Relaxed point defects in Al17P18H3 (Cm)

Each is one defect in a periodic cell, named by the atoms that it adds and removes. Nearby atoms may have rearranged, and its site needn't be the most stable one. Unless it was free, the lattice is the bulk crystal's, which may come from another functional.

P in place of one H atom (Al34H5P37, charge +2), loosely relaxed in r2SCAN:
76
Lattice="-10.073 5.8194 -0.0206 -10.073 -5.8194 -0.0206 -3.3319 5.8194 12.7483" pbc="T T T"
Al -3.408 -1.92 0.019
Al -10.033 1.925 -0.016
Al -3.389 1.943 0.026
H -9.94 5.803 1.152
P -10.087 -1.929 2.332
P -13.418 0.025 2.331
P -16.773 1.921 2.312
P -6.727 -0.024 2.37
P -10.053 1.938 2.38
P -3.365 1.954 2.396
P -13.437 3.903 2.389
P -6.695 3.884 2.366
P -10.06 5.817 2.561
Al -7.847 -1.982 3.082
Al -14.536 -1.899 3.135
Al -4.509 0.028 3.142
Al -7.792 1.935 3.106
Al -14.556 1.95 3.14
Al -11.204 -3.834 3.164
Al -17.844 0.003 3.173
Al -11.187 0.006 3.151
Al -11.204 3.844 3.188
P -11.176 0.019 5.545
P -14.533 1.968 5.538
P -7.803 1.991 5.548
P -17.986 3.743 5.458
P -4.427 3.945 5.538
P -14.543 5.893 5.546
P -11.149 7.772 5.542
P -11.177 3.895 5.574
P -7.818 5.841 5.565
H -17.289 4.895 5.87
Al -16.762 1.914 6.325
Al -3.295 2.016 6.335
Al -6.658 3.944 6.345
Al -10.108 -1.928 6.357
Al -13.405 0.043 6.362
Al -10.093 1.921 6.405
Al -13.44 3.879 6.367
Al -10.048 5.836 6.37
P -6.046 1.178 6.635
H -17.318 4.887 8.264
P -16.617 6.123 8.53
P -16.768 1.916 8.711
P -20.198 3.897 8.724
P -13.412 3.872 8.726
P -6.708 3.902 8.725
P -13.397 7.779 8.696
P -13.405 0.003 8.753
P -10.1 1.921 8.766
P -10.065 5.824 8.751
Al -14.529 1.939 9.504
Al -4.47 3.882 9.499
Al -14.399 5.832 9.541
Al -7.907 2.065 9.577
Al -11.172 3.889 9.555
Al -7.831 5.804 9.554
Al -11.196 7.748 9.561
Al -11.194 0.009 9.688
Al -18.145 3.49 9.695
P -14.601 2.104 11.869
P -11.145 3.884 11.932
P -7.81 5.84 11.94
P -14.526 5.854 11.903
P -17.896 7.787 11.912
P -11.14 7.789 11.941
P -14.616 9.561 11.862
P -17.889 3.902 11.954
P -21.373 5.834 11.981
H -13.788 1.022 12.282
H -13.875 10.687 12.262
Al -13.378 3.946 12.706
Al -20.183 3.984 12.696
Al -10.051 5.83 12.721
Al -16.758 5.869 12.696
Al -20.165 7.684 12.665

P in place of one H atom (Al34H5P37, charge +6), loosely relaxed in r2SCAN:
76
Lattice="-10.073 5.8194 -0.0206 -10.073 -5.8194 -0.0206 -3.3319 5.8194 12.7483" pbc="T T T"
Al -13.603 -0.026 0.015
Al -10.057 1.526 0.016
Al -3.414 -1.931 0.061
Al -6.519 0.039 0.092
Al -16.704 2.048 0.097
Al -6.848 3.794 0.087
Al -9.722 -1.896 0.191
P -19.792 0.016 0.279
P -3.351 2.066 2.257
P -13.453 0.038 2.373
P -10.03 1.807 2.35
P -16.75 1.959 2.43
P -6.711 3.842 2.423
P -13.357 3.906 2.39
P -9.942 5.815 2.406
P -10.019 -1.904 2.477
P -6.584 -0.024 2.51
Al -11.246 -3.833 3.016
Al -4.282 0.102 3.119
Al -14.542 -1.886 3.18
Al -7.791 -1.933 3.25
Al -17.745 -0.017 3.238
Al -11.264 -0.019 3.238
Al -7.802 1.891 3.176
Al -14.51 1.981 3.211
Al -11.15 3.708 3.154
P -13.487 6.128 5.356
P -11.492 7.307 5.36
P -7.81 1.995 5.544
P -10.928 3.68 5.508
P -11.31 -0.079 5.613
P -14.555 2.16 5.579
P -18.255 3.61 5.557
P -4.535 4.091 5.589
P -7.806 5.87 5.595
H -6.916 0.968 5.873
H -17.91 4.849 6.148
Al -13.132 3.928 6.293
Al -10.422 -2.091 6.419
Al -9.997 1.718 6.439
Al -16.777 1.974 6.415
Al -6.746 3.938 6.406
Al -10.007 5.671 6.382
Al -13.519 0.193 6.459
Al -3.576 2.253 6.584
H -16.856 5.844 7.449
P -13.317 3.968 8.625
P -10.039 5.821 8.745
P -10.109 1.889 8.811
P -16.835 1.983 8.765
P -20.304 3.862 8.757
P -6.769 3.879 8.776
P -13.445 7.812 8.849
P -13.588 0.114 8.898
P -16.837 5.808 8.854
Al -14.598 2.199 9.436
Al -14.541 5.797 9.392
Al -11.336 0.013 9.52
Al -18.043 3.865 9.482
Al -11.136 3.9 9.53
Al -7.882 1.964 9.566
Al -4.558 3.908 9.554
Al -7.817 5.843 9.566
Al -11.19 7.698 9.588
P -14.794 3.023 11.722
P -14.774 5.338 11.754
P -10.984 3.946 11.933
P -18.159 3.994 11.854
P -7.635 5.913 11.947
P -17.886 7.772 11.918
P -14.707 9.134 11.863
P -21.269 5.878 12.005
P -11.201 7.644 11.973
H -14.065 0.772 12.406
H -13.733 10.142 12.471
Al -16.879 2.206 12.655

P in place of one H atom (Al34H5P37, charge -2), loosely relaxed in r2SCAN:
76
Lattice="-10.073 5.8194 -0.0206 -10.073 -5.8194 -0.0206 -3.3319 5.8194 12.7483" pbc="T T T"
Al -10.082 -1.926 0.01
Al -13.478 -0.041 -0.018
Al -6.757 -0.032 0.043
Al -3.443 1.91 0.04
Al -13.525 3.817 0.001
H -9.997 5.728 1.229
P -10.142 1.896 2.344
P -10.096 -1.982 2.39
P -13.465 -0.048 2.383
P -6.752 -0.024 2.44
P -16.821 1.908 2.364
P -3.378 1.909 2.408
P -13.463 3.819 2.367
P -6.736 3.881 2.367
P -10.105 5.758 2.64
Al -7.898 1.978 3.137
Al -11.237 -3.871 3.248
Al -14.595 -1.986 3.2
Al -17.873 -0.019 3.248
Al -11.225 -0.043 3.192
Al -4.463 -0.04 3.205
Al -14.592 1.894 3.186
Al -7.866 -1.996 3.264
Al -11.267 3.771 3.267
P -6.191 1.142 5.448
P -8.147 2.327 5.425
P -14.211 5.745 5.47
P -11.208 -0.052 5.584
H -6.886 -0.113 5.644
P -14.581 1.904 5.582
P -11.237 3.798 5.643
P -17.891 3.922 5.567
P -4.493 3.858 5.606
P -7.853 5.902 5.633
P -11.144 7.778 5.617
Al -13.374 7.718 6.337
Al -13.449 -0.029 6.373
Al -16.847 2.03 6.357
Al -13.448 3.809 6.404
Al -20.059 3.867 6.365
Al -6.773 3.958 6.355
Al -10.108 5.775 6.386
Al -10.16 1.877 6.452
H -5.947 1.476 6.822
P -6.782 3.803 8.742
P -16.842 5.732 8.721
P -13.462 7.671 8.729
P -13.44 -0.056 8.778
P -16.838 1.904 8.756
P -10.107 1.866 8.821
P -20.167 3.83 8.767
P -13.46 3.832 8.777
P -10.112 5.759 8.783
Al -14.592 1.895 9.49
Al -4.523 3.804 9.453
Al -14.676 5.757 9.524
Al -7.83 1.795 9.562
Al -11.223 3.815 9.583
Al -17.914 3.882 9.577
Al -7.857 5.768 9.551
Al -11.226 7.719 9.557
Al -11.198 -0.066 9.672
P -14.666 9.493 11.83
P -14.642 2.053 11.885
P -14.564 5.773 11.932
P -17.938 7.719 11.942
P -17.933 3.832 11.966
P -11.181 3.837 11.973
P -21.386 5.787 11.987
P -7.849 5.78 11.96
P -11.189 7.736 11.958
H -13.855 0.958 12.315
H -13.917 10.606 12.254
Al -20.19 3.934 12.699
Al -20.188 7.642 12.711
Al -13.432 7.668 12.724

P in place of one H atom (Al34H5P37, charge +1, atomic moments summing to 0.5 μB), loosely relaxed in r2SCAN:
76
Lattice="-10.073 5.8194 -0.0206 -10.073 -5.8194 -0.0206 -3.3319 5.8194 12.7483" pbc="T T T"
Al -3.416 -1.951 0.012
Al -13.454 -0.002 -0.014
Al -3.397 1.907 0.04
H -9.928 5.822 1.162
P -10.086 -1.93 2.338
P -6.731 -0.018 2.35
P -16.778 1.922 2.318
P -13.418 0.025 2.368
P -10.073 1.942 2.359
P -3.347 1.957 2.405
P -13.427 3.887 2.378
P -6.7 3.903 2.367
P -10.058 5.822 2.571
Al -7.845 -1.976 3.085
Al -14.538 -1.904 3.146
Al -4.493 0.022 3.091
Al -7.812 1.955 3.051
Al -11.196 -3.829 3.191
Al -17.845 0.01 3.197
Al -11.182 0.007 3.164
Al -14.56 1.953 3.155
Al -11.202 3.847 3.197
P -7.781 2.029 5.437
P -17.979 3.754 5.459
P -14.541 5.938 5.452
P -11.146 0.033 5.556
P -14.534 1.999 5.551
P -11.184 3.907 5.582
P -4.401 3.98 5.553
P -7.807 5.855 5.588
P -11.137 7.789 5.568
H -17.278 4.927 5.837
Al -3.297 2.027 6.344
Al -6.64 3.95 6.349
Al -10.089 -1.911 6.411
Al -13.381 0.08 6.369
Al -16.758 1.935 6.373
Al -10.052 1.941 6.399
Al -13.46 3.929 6.373
Al -10.045 5.84 6.386
P -6.032 1.244 6.483
H -17.02 5.361 7.715
P -16.808 1.927 8.748
P -6.735 3.846 8.725
P -13.422 3.871 8.735
P -13.436 7.728 8.704
P -13.414 -0.005 8.755
P -10.087 1.907 8.762
P -20.161 3.869 8.768
P -10.072 5.816 8.763
P -16.854 5.695 9.082
Al -14.561 1.933 9.484
Al -11.175 3.872 9.543
Al -4.486 3.858 9.47
Al -7.826 5.79 9.543
Al -7.878 1.95 9.583
Al -14.509 5.794 9.555
Al -11.21 7.75 9.553
Al -11.188 -0.02 9.664
Al -17.993 3.74 9.718
P -14.629 9.542 11.84
P -14.612 2.092 11.863
P -11.156 3.863 11.927
P -14.546 5.831 11.929
P -7.814 5.808 11.935
P -17.9 7.757 11.935
P -11.165 7.774 11.941
P -21.371 5.821 11.968
P -17.917 3.84 12.053
H -13.786 1.012 12.258
H -13.89 10.671 12.252
Al -13.388 3.932 12.707
Al -20.194 3.966 12.702
Al -10.06 5.815 12.701
Al -20.166 7.669 12.665
Al -13.391 7.722 12.722

P in place of one H atom (Al34H5P37, charge +5, atomic moments summing to 0.5 μB), loosely relaxed in r2SCAN:
76
Lattice="-10.073 5.8194 -0.0206 -10.073 -5.8194 -0.0206 -3.3319 5.8194 12.7483" pbc="T T T"
Al -13.616 -0.016 0.011
Al -10.066 1.529 0.012
Al -13.493 3.864 0.037
Al -6.523 0.036 0.086
Al -16.736 2.014 0.083
Al -6.857 3.798 0.075
Al -9.725 -1.899 0.191
P -19.799 -0.032 0.251
P -10.033 1.806 2.35
P -3.327 2.066 2.262
P -13.452 0.041 2.374
P -16.756 1.959 2.431
P -13.354 3.893 2.388
P -6.712 3.852 2.421
P -9.952 5.803 2.416
P -10.014 -1.906 2.479
P -6.577 -0.016 2.511
Al -11.208 -3.853 3.013
Al -4.268 0.098 3.099
Al -11.123 3.746 3.123
Al -14.539 -1.885 3.169
Al -7.78 -1.927 3.239
Al -17.764 -0.005 3.23
Al -11.254 -0.017 3.23
Al -7.799 1.899 3.162
Al -14.515 1.989 3.204
P -13.485 6.127 5.345
P -11.486 7.312 5.366
P -7.822 2 5.535
P -10.932 3.68 5.498
P -11.311 -0.083 5.612
P -14.552 2.157 5.58
P -18.249 3.614 5.553
P -4.537 4.09 5.585
P -7.806 5.877 5.594
H -6.921 0.976 5.868
H -17.906 4.85 6.152
Al -13.127 3.928 6.293
Al -10.418 -2.092 6.422
Al -10.009 1.723 6.44
Al -16.775 1.974 6.417
Al -6.753 3.941 6.397
Al -10.006 5.664 6.383
Al -13.519 0.188 6.469
Al -3.561 2.255 6.57
H -16.865 5.851 7.456
P -13.32 3.967 8.627
P -10.039 5.816 8.749
P -10.119 1.881 8.813
P -16.834 1.984 8.767
P -20.301 3.86 8.76
P -6.777 3.875 8.762
P -13.439 7.809 8.831
P -13.588 0.098 8.912
P -16.84 5.813 8.865
Al -14.595 2.192 9.445
Al -14.54 5.804 9.397
Al -18.041 3.865 9.495
Al -11.138 3.896 9.542
Al -11.334 0.003 9.558
Al -7.893 1.97 9.578
Al -4.572 3.883 9.562
Al -7.813 5.839 9.569
Al -11.189 7.695 9.595
P -14.792 3.038 11.722
P -14.782 5.358 11.756
P -14.748 9.084 11.843
P -10.983 3.947 11.943
P -18.152 3.98 11.866
P -7.628 5.906 11.95
P -17.917 7.773 11.926
P -21.227 5.867 12.018
P -11.204 7.64 11.979
H -13.978 0.898 12.474
H -13.796 10.176 12.456
Al -16.867 2.198 12.658

P in place of one H atom (Al34H5P37, charge -1, atomic moments summing to 0.4 μB), loosely relaxed in r2SCAN:
76
Lattice="-10.073 5.8194 -0.0206 -10.073 -5.8194 -0.0206 -3.3319 5.8194 12.7483" pbc="T T T"
Al -10.083 -1.91 -0.019
Al -6.755 -0.022 0.029
Al -3.44 1.915 0.022
Al -13.524 3.829 -0.014
H -9.978 5.773 1.195
P -16.811 1.913 2.339
P -10.121 1.911 2.35
P -10.099 -1.959 2.364
P -13.457 -0.024 2.362
P -6.737 -0.013 2.439
P -3.373 1.929 2.392
P -13.456 3.838 2.359
P -6.734 3.884 2.362
P -10.096 5.786 2.606
Al -7.879 1.97 3.13
Al -11.231 -3.851 3.221
Al -14.582 -1.954 3.165
Al -7.863 -1.988 3.183
Al -17.87 -0.008 3.22
Al -11.222 -0.026 3.177
Al -4.458 -0.022 3.173
Al -14.586 1.909 3.166
Al -11.25 3.8 3.228
P -8.009 2.207 5.47
P -17.962 3.785 5.521
P -14.278 5.8 5.468
P -11.199 -0.02 5.57
P -14.562 1.926 5.563
P -11.207 3.839 5.604
P -4.485 3.875 5.574
P -7.847 5.88 5.607
P -11.15 7.785 5.592
H -17.218 5.133 5.893
P -6.343 0.814 5.993
Al -13.377 7.758 6.332
Al -13.442 -0.015 6.362
Al -10.132 1.909 6.429
Al -16.799 1.965 6.381
Al -13.433 3.841 6.382
Al -20.13 3.884 6.391
Al -6.743 3.956 6.355
Al -10.093 5.802 6.382
H -5.787 1.699 6.973
P -6.778 3.811 8.737
P -13.466 7.684 8.718
P -13.444 -0.047 8.761
P -16.837 1.901 8.76
P -10.111 1.882 8.798
P -20.183 3.839 8.772
P -13.455 3.845 8.752
P -16.854 5.72 8.753
P -10.109 5.774 8.77
Al -14.585 1.906 9.477
Al -4.522 3.816 9.457
Al -14.661 5.762 9.515
Al -7.844 1.814 9.556
Al -11.219 3.832 9.567
Al -17.934 3.863 9.582
Al -7.86 5.767 9.551
Al -11.233 7.721 9.556
Al -11.207 -0.048 9.663
P -14.66 9.509 11.833
P -14.641 2.068 11.867
P -14.566 5.794 11.918
P -17.938 7.728 11.93
P -17.941 3.834 11.964
P -11.179 3.851 11.958
P -21.393 5.796 11.976
P -7.85 5.788 11.954
P -11.188 7.742 11.953
H -13.842 0.978 12.288
H -13.92 10.628 12.253
Al -20.199 3.94 12.689
Al -16.812 5.786 12.707
Al -20.191 7.65 12.683
Al -13.425 7.684 12.72

H in place of one Al atom (Al33H7P36, charge +2), loosely relaxed in r2SCAN:
76
Lattice="-10.073 5.8194 -0.0206 -10.073 -5.8194 -0.0206 -3.3319 5.8194 12.7483" pbc="T T T"
Al -10.141 -1.796 0.005
Al -3.391 -1.815 0.044
Al -6.531 -3.388 0.132
H -9.974 5.696 1.121
H -6.728 3.999 1.224
P -13.462 -0.002 2.339
P -6.72 0.037 2.348
P -16.793 1.931 2.348
P -10.085 1.954 2.334
P -3.439 1.958 2.349
P -10.109 -1.936 2.351
P -13.456 3.905 2.384
P -10.088 5.802 2.525
P -6.701 3.869 2.653
Al -11.275 -3.855 3.108
Al -7.852 -1.911 3.064
Al -11.215 0.02 3.128
Al -17.908 0.016 3.23
Al -14.528 1.942 3.179
Al -7.889 1.911 3.192
Al -11.233 3.825 3.226
Al -14.497 -1.925 3.258
Al -4.493 0.017 3.274
P -17.95 3.723 5.402
P -11.178 -0.018 5.519
P -11.236 7.693 5.472
P -14.479 1.92 5.563
P -7.927 2.072 5.564
P -11.181 3.821 5.599
P -4.427 3.877 5.641
P -14.679 5.796 5.574
P -7.837 5.855 5.595
H -7.066 1.011 5.935
H -17.315 4.887 5.865
Al -10.115 -2.016 6.177
Al -16.711 1.912 6.314
Al -6.686 3.936 6.35
Al -13.459 3.955 6.3
Al -10.093 5.79 6.328
Al -13.478 7.641 6.277
Al -13.37 -0.019 6.422
Al -10.121 1.871 6.455
H -16.515 5.888 7.481
P -20.049 3.695 8.48
P -16.712 1.876 8.683
P -13.409 3.849 8.716
P -6.712 3.872 8.723
P -10.06 5.724 8.711
P -13.419 7.701 8.668
P -13.3 -0.067 8.867
P -10.094 1.776 8.876
P -16.74 5.809 8.881
Al -17.874 3.796 9.369
Al -4.46 3.82 9.445
Al -11.177 7.689 9.386
Al -14.49 1.909 9.496
Al -7.838 1.97 9.52
Al -11.189 3.807 9.513
Al -7.828 5.812 9.501
Al -11.001 -0.35 9.589
Al -14.465 5.792 9.556
P -18.182 4.042 11.734
P -11.144 8.056 11.765
P -14.623 9.644 11.817
P -14.798 2.272 11.857
P -11.232 4.055 11.912
P -20.416 4.393 11.887
P -14.571 5.93 11.93
P -7.846 5.902 11.897
P -17.879 7.868 11.893
H -13.897 10.801 12.159
H -14.303 1.128 12.526
Al -17.046 2.109 12.711
Al -16.863 5.888 12.714
Al -10.053 6.048 12.718
Al -13.382 7.85 12.712

H in place of one Al atom (Al33H7P36, charge -2), loosely relaxed in r2SCAN:
76
Lattice="-10.073 5.8194 -0.0206 -10.073 -5.8194 -0.0206 -3.3319 5.8194 12.7483" pbc="T T T"
Al -3.431 -1.916 0.007
Al -13.434 0.037 0.005
Al -3.353 1.94 0.006
H -10.097 5.898 1.169
P -10.123 -1.95 2.35
P -16.81 1.93 2.325
P -6.707 3.899 2.263
P -13.458 -0.005 2.393
P -6.735 0.003 2.388
P -10.083 1.941 2.359
P -3.408 1.947 2.404
P -13.465 3.894 2.372
P -10.078 5.826 2.581
Al -7.869 -1.949 3.089
Al -17.818 -0.069 3.147
Al -7.8 2.032 3.073
Al -11.261 -3.842 3.209
Al -14.66 -1.939 3.173
Al -11.203 0.008 3.156
Al -14.583 1.947 3.153
Al -11.234 3.841 3.184
Al -4.499 0.013 3.268
P -7.928 2.105 5.483
P -18.021 3.729 5.472
P -11.202 0.016 5.562
P -14.542 1.961 5.554
P -11.214 3.89 5.571
P -4.455 3.884 5.599
P -14.656 5.825 5.589
P -7.849 5.843 5.572
P -11.218 7.774 5.592
H -7.138 1.013 5.912
H -17.281 4.846 5.892
Al -13.481 3.967 6.335
Al -13.482 7.683 6.332
Al -10.144 -1.933 6.412
Al -13.441 0.011 6.386
Al -16.771 1.905 6.359
Al -10.118 1.958 6.382
Al -6.701 3.937 6.355
Al -10.088 5.828 6.377
H -16.629 5.84 7.53
P -16.793 1.93 8.736
P -10.088 1.94 8.749
P -13.445 3.865 8.742
P -6.73 3.882 8.744
P -13.431 7.735 8.727
P -13.435 0.017 8.775
P -20.194 3.873 8.761
P -10.091 5.813 8.759
P -16.785 5.812 8.936
Al -17.961 3.831 9.531
Al -4.474 3.863 9.502
Al -11.193 0.021 9.647
Al -14.572 1.956 9.637
Al -7.869 1.983 9.579
Al -11.212 3.878 9.572
Al -14.491 5.809 9.606
Al -7.854 5.821 9.568
Al -11.221 7.727 9.656
P -17.834 3.909 11.908
P -17.914 7.776 11.937
P -14.62 9.532 11.869
H -12.459 0.69 11.992
P -14.576 1.903 11.962
P -11.208 3.863 11.957
P -21.279 5.772 11.953
P -14.534 5.826 11.975
P -7.863 5.84 11.955
P -11.119 7.816 11.971
H -13.95 10.7 12.266
H -19.167 3.978 12.383
Al -10.115 1.876 12.675
Al -13.489 3.813 12.688
Al -10.145 5.855 12.714
Al -13.302 7.709 12.706

H in place of one Al atom (Al33H7P36, charge +1, atomic moments summing to 0.5 μB), loosely relaxed in r2SCAN:
76
Lattice="-10.073 5.8194 -0.0206 -10.073 -5.8194 -0.0206 -3.3319 5.8194 12.7483" pbc="T T T"
Al -10.092 -1.927 -0.015
Al -3.361 -1.755 0.047
H -9.975 5.765 1.125
H -6.716 3.946 1.167
P -10.107 -1.957 2.347
P -13.438 0.009 2.329
P -16.766 1.88 2.311
P -6.734 -0.04 2.358
P -10.104 1.941 2.351
P -3.467 1.969 2.35
P -13.46 3.912 2.388
P -10.088 5.817 2.532
P -6.717 3.863 2.588
Al -11.289 -3.848 3.122
Al -7.846 -1.995 3.053
Al -11.208 0 3.142
Al -7.879 1.879 3.128
Al -14.508 -1.903 3.238
Al -17.892 0.026 3.229
Al -14.539 1.937 3.17
Al -11.24 3.838 3.206
Al -4.51 0.013 3.273
P -17.975 3.702 5.411
P -11.171 -0.009 5.535
P -7.893 2.092 5.503
P -11.229 7.717 5.498
P -14.496 1.936 5.566
P -11.193 3.851 5.575
P -4.421 3.908 5.631
P -14.664 5.821 5.578
P -7.843 5.837 5.602
H -17.28 4.851 5.829
H -7.081 1.002 5.896
Al -10.121 -1.997 6.258
Al -16.733 1.906 6.33
Al -13.465 3.963 6.304
Al -13.471 7.671 6.291
Al -13.369 0.016 6.437
Al -10.091 1.916 6.381
Al -6.671 3.94 6.366
Al -10.099 5.799 6.353
H -16.5 5.924 7.462
P -20.109 3.757 8.584
P -16.77 1.925 8.704
P -13.411 3.86 8.713
P -6.682 3.912 8.741
P -10.082 5.742 8.738
P -13.415 7.736 8.683
P -10.02 1.878 8.76
P -13.296 -0.004 8.885
P -16.728 5.841 8.862
Al -17.912 3.873 9.4
Al -14.542 1.947 9.502
Al -11.19 3.797 9.539
Al -4.431 3.86 9.485
Al -7.849 5.83 9.527
Al -11.193 7.696 9.492
Al -10.96 -0.148 9.572
Al -7.795 2.003 9.552
Al -14.453 5.809 9.553
P -18.216 4.284 11.753
P -20.293 5.231 11.848
P -14.925 2.271 11.859
P -11.183 3.667 11.932
P -14.498 5.834 11.926
P -7.885 5.93 11.919
P -11.224 7.669 11.857
P -17.768 7.929 11.91
P -14.57 9.635 11.856
H -13.737 10.719 12.198
H -14.55 1.047 12.458
Al -17.195 2.207 12.717
Al -10.112 5.734 12.715
Al -16.743 5.951 12.686
Al -19.957 7.559 12.694
Al -13.392 7.759 12.726

H in place of one Al atom (Al33H7P36, charge -1, atomic moments summing to 0.5 μB), loosely relaxed in r2SCAN:
76
Lattice="-10.073 5.8194 -0.0206 -10.073 -5.8194 -0.0206 -3.3319 5.8194 12.7483" pbc="T T T"
Al -13.382 -3.879 -0.002
Al -3.443 -1.921 0.02
Al -13.436 0.035 0.012
Al -6.721 0.02 0.037
Al -10.071 1.924 0.019
H -10.114 5.9 1.171
P -6.716 3.881 2.234
P -16.811 1.923 2.339
P -10.117 -1.944 2.359
P -13.463 -0.008 2.392
P -6.729 0.004 2.422
P -10.092 1.946 2.389
P -3.399 1.944 2.408
P -13.471 3.892 2.377
P -10.082 5.827 2.582
Al -7.869 -1.955 3.105
Al -17.826 -0.084 3.139
Al -7.804 2.034 3.094
Al -11.255 -3.838 3.215
Al -14.665 -1.947 3.158
Al -11.214 0.002 3.166
Al -14.579 1.944 3.161
Al -11.244 3.853 3.198
Al -4.485 0.014 3.285
P -7.929 2.1 5.493
P -18.014 3.728 5.481
P -11.205 0.017 5.565
P -14.539 1.965 5.555
P -11.216 3.894 5.578
P -4.464 3.886 5.583
P -14.662 5.826 5.598
P -7.844 5.837 5.561
P -11.219 7.773 5.596
H -7.137 1.006 5.909
H -17.272 4.845 5.898
Al -13.481 3.971 6.337
Al -13.488 7.69 6.315
Al -10.141 -1.931 6.397
Al -13.448 0.01 6.371
Al -16.765 1.899 6.352
Al -10.123 1.958 6.38
Al -6.702 3.934 6.353
Al -10.081 5.829 6.365
H -16.616 5.847 7.527
P -16.785 1.931 8.731
P -13.441 3.872 8.744
P -6.736 3.884 8.743
P -13.446 7.746 8.715
P -13.448 0.021 8.762
P -10.087 1.952 8.75
P -20.174 3.894 8.754
P -10.081 5.819 8.753
P -16.779 5.82 8.934
Al -17.938 3.834 9.525
Al -4.484 3.874 9.49
Al -11.221 7.756 9.544
Al -11.21 0.032 9.597
Al -14.566 1.965 9.63
Al -7.869 1.984 9.578
Al -11.211 3.89 9.562
Al -14.488 5.814 9.6
Al -7.844 5.827 9.561
P -17.809 3.892 11.902
P -21.264 5.789 11.913
P -11.229 7.687 11.905
P -17.917 7.77 11.938
P -14.642 9.558 11.862
H -12.505 0.572 12.039
P -14.536 1.911 11.96
P -11.195 3.897 11.954
P -14.529 5.825 11.974
P -7.83 5.852 11.952
H -13.987 10.726 12.286
H -19.136 3.963 12.39
Al -13.472 3.826 12.709
Al -20.168 7.712 12.694

H in place of one P atom (Al34H7P35, charge +2), loosely relaxed in r2SCAN:
76
Lattice="-10.073 5.8194 -0.0206 -10.073 -5.8194 -0.0206 -3.3319 5.8194 12.7483" pbc="T T T"
Al -3.43 -1.944 0.015
Al -13.456 -0.009 0.004
Al -3.413 1.949 0
H -9.965 5.849 1.149
P -10.102 -1.94 2.338
P -16.799 1.914 2.343
P -10.151 1.937 2.338
Al -7.836 1.942 2.269
P -6.695 3.938 2.34
P -6.693 -0.07 2.381
P -13.435 -0.021 2.398
P -3.367 1.948 2.374
P -13.44 3.855 2.367
P -10.09 5.833 2.559
Al -7.879 -1.994 3.109
Al -4.44 0.001 3.126
Al -11.231 -3.824 3.187
Al -14.558 -1.957 3.176
Al -17.894 0.01 3.19
Al -11.194 -0.022 3.184
Al -14.571 1.921 3.157
Al -11.225 3.868 3.189
P -14.543 1.928 5.545
P -18.009 3.733 5.48
P -14.353 5.825 5.49
P -11.113 0.091 5.573
P -4.599 3.849 5.59
P -11.171 3.925 5.568
P -7.879 5.825 5.586
P -11.213 7.827 5.565
H -17.35 4.903 5.899
H -15.703 5.872 5.922
H -8.206 2.568 6.087
Al -10.126 -1.898 6.414
Al -13.435 -0.003 6.364
Al -16.76 1.897 6.37
Al -3.349 1.996 6.402
Al -10.021 2.071 6.436
Al -13.402 3.827 6.372
Al -6.876 3.88 6.426
Al -10.115 5.89 6.396
H -16.853 5.912 7.522
P -13.419 -0.008 8.744
P -16.803 1.934 8.732
P -13.426 3.873 8.732
P -10.073 1.939 8.78
P -20.174 3.885 8.769
P -6.76 3.856 8.768
P -10.096 5.832 8.78
P -13.424 7.752 8.756
P -16.813 5.832 8.931
Al -14.557 1.937 9.474
Al -4.494 3.878 9.476
Al -14.511 5.811 9.542
Al -7.849 5.822 9.546
Al -11.193 0.004 9.647
Al -17.947 3.837 9.559
Al -11.196 3.883 9.559
Al -11.196 7.767 9.594
Al -7.881 1.974 9.658
P -14.648 9.572 11.836
P -14.621 2.089 11.851
P -17.896 3.884 11.927
P -11.174 3.857 11.938
P -14.561 5.814 11.914
P -7.808 5.826 11.931
P -21.404 5.835 11.95
P -17.922 7.753 11.993
P -11.165 7.771 12.053
H -13.813 0.998 12.25
H -13.886 10.667 12.275
Al -20.149 4.03 12.649
Al -13.405 3.924 12.707
Al -10.029 5.758 12.713
Al -20.195 7.667 12.689
Al -13.464 7.725 12.693

H in place of one P atom (Al34H7P35, charge -2), loosely relaxed in r2SCAN:
76
Lattice="-10.073 5.8194 -0.0206 -10.073 -5.8194 -0.0206 -3.3319 5.8194 12.7483" pbc="T T T"
Al -10.07 -1.87 -0.019
Al -3.432 -1.946 0.005
Al -6.732 0.034 0.041
Al -3.414 1.937 0.005
Al -10.01 1.955 0.041
H -10.012 5.793 1.155
P -6.632 3.937 2.243
P -13.362 0.022 2.35
P -16.788 1.937 2.318
P -10.081 -1.933 2.361
P -6.713 0.059 2.43
P -3.359 1.924 2.374
P -9.923 1.981 2.437
P -13.43 3.872 2.357
P -10.064 5.809 2.566
Al -14.517 -1.914 3.134
Al -7.814 -1.926 3.101
Al -14.551 1.93 3.136
Al -11.221 -3.845 3.195
Al -17.827 -0.032 3.168
Al -11.118 0.067 3.167
Al -11.206 3.812 3.202
Al -4.47 -0.016 3.26
Al -7.614 2.123 3.465
P -14.545 1.913 5.532
P -17.991 3.628 5.467
P -4.495 3.856 5.514
P -11.132 0.051 5.571
P -11.247 3.875 5.576
P -7.813 5.556 5.551
P -14.663 5.791 5.554
P -11.202 7.753 5.568
H -17.198 4.696 5.938
Al -6.896 3.165 5.983
Al -13.439 -0.05 6.317
Al -16.793 1.7 6.294
Al -3.44 1.863 6.272
H -8.607 2.377 6.341
Al -13.5 3.949 6.282
Al -10.053 5.788 6.323
Al -10.122 -1.945 6.37
Al -10.152 2.029 6.517
H -6.4 1.799 6.662
H -16.677 5.952 7.497
P -6.816 3.852 8.59
P -13.463 -0.041 8.733
P -16.826 1.9 8.684
P -20.184 3.882 8.731
P -13.464 3.889 8.7
P -10.097 5.81 8.731
P -13.455 7.744 8.668
P -10.176 1.922 8.869
P -16.817 5.819 8.909
Al -14.576 1.938 9.427
Al -4.607 3.83 9.41
Al -17.941 3.823 9.512
Al -7.839 5.755 9.518
Al -11.229 7.748 9.515
Al -7.889 2.007 9.559
Al -11.243 3.901 9.566
Al -14.523 5.834 9.55
Al -11.248 -0.024 9.662
P -14.621 2.113 11.827
P -14.646 9.536 11.815
P -17.863 3.89 11.889
P -7.833 5.824 11.927
P -14.504 5.878 11.944
P -17.921 7.762 11.931
P -11.144 7.789 11.906
P -11.169 3.904 11.958
P -21.38 5.824 11.96
H -13.797 1.034 12.231
H -13.949 10.692 12.185
Al -20.139 3.985 12.622
Al -16.759 5.838 12.713
Al -20.183 7.682 12.665
